Crystal record: Na2BaNI (P4/mmm)

The formula and the starting structure were drawn at random, so another structure may well be more stable.

PBEsol: plane-wave DFT (VASP), gave the structure
PET-OMat-S: machine-learned potential, relaxed for itself
r2SCAN: meta-GGA DFT (VASP), relaxed for itself

Computing times, on virtual CPUs of a shared server
Method | k-points | One run
PBEsol (VASP) | 7×7×7 | 71 s on 1 CPU
r2SCAN (VASP) | 7×7×7 | 2.4 min on 2 CPUs
PET-OMat-S | n/a | under 1 s on 1 CPU
One run is the wall time to compute the 5-atom cell from scratch, at fixed geometry with those k-points, plus any analysis of its bands, orbitals and charges, which differs between methods.

The density of states is a broadened average over interpolated bands, and can be 20% or more from the value at the Fermi level itself. The formation energy's elemental references include the I2 molecule.

The crystal is tetragonal (P4/mmm). Its primitive cell in POSCAR format:
Na2BaNI
1.0
4.9431 0 0
0 4.9431 0
0 0 5.3111
N Na I Ba
1 2 1 1
Direct
0.5 0.5 0
0 0.5 0
0.5 0 0
0 0 0.5
0.5 0.5 0.5

Property | PBEsol | PET-OMat-S | r2SCAN
Formation energy (eV/atom) | −0.619 | −0.584 | −0.714
Volume per atom (Å³) | 25.95 | 27.32 | 26.86
Bulk modulus (GPa) | 32 | 26 | n/a
Density of states at E_F (states/eV per atom) | 0.31 | n/a | 0.30
Shear modulus (GPa) | 22 | 19 | n/a
Highest phonon at Γ (cm⁻¹) | 282 | 259 | n/a

It has no band gap in PBEsol.

At 0 K, PBEsol finds no imaginary vibration at the zone centre.